Relaxed structures: Ti2HgN2

Hydrostatic pressure was applied to Ti2HgN2. The atoms and the lattice relaxed at each pressure.

Ti2HgN2 (P4mm), unstable to distortion according to a learned potential, relaxed in PBEsol (VASP):
{"group": "P4mm", "cell": {"a": 3.881, "c": 5.3}, "sites": [["Hg", "1b", 0.5, 0.5, 0.3194], ["N", "1a", 0, 0, 0.9398], ["N", "1b", 0.5, 0.5, 0.7546], ["Ti", "2c", 0, 0.5, 0.874]]}

Ti2HgN2 (P4mm), at 5 GPa, relaxed in PBEsol (VASP):
{"group": "P4mm", "cell": {"a": 3.847, "c": 5.13}, "sites": [["Hg", "1b", 0.5, 0.5, 0.3176], ["N", "1a", 0, 0, 0.9448], ["N", "1b", 0.5, 0.5, 0.7506], ["Ti", "2c", 0, 0.5, 0.8744]]}

Ti2HgN2 (P4mm), at 10 GPa, relaxed in PBEsol (VASP):
{"group": "P4mm", "cell": {"a": 3.819, "c": 5.012}, "sites": [["Hg", "1b", 0.5, 0.5, 0.3159], ["N", "1a", 0, 0, 0.9489], ["N", "1b", 0.5, 0.5, 0.7488], ["Ti", "2c", 0, 0.5, 0.8741]]}

Ti2HgN2 (P4mm), at 15 GPa, relaxed in PBEsol (VASP):
{"group": "P4mm", "cell": {"a": 3.794, "c": 4.912}, "sites": [["Hg", "1b", 0.5, 0.5, 0.3144], ["N", "1a", 0, 0, 0.9529], ["N", "1b", 0.5, 0.5, 0.7476], ["Ti", "2c", 0, 0.5, 0.8735]]}
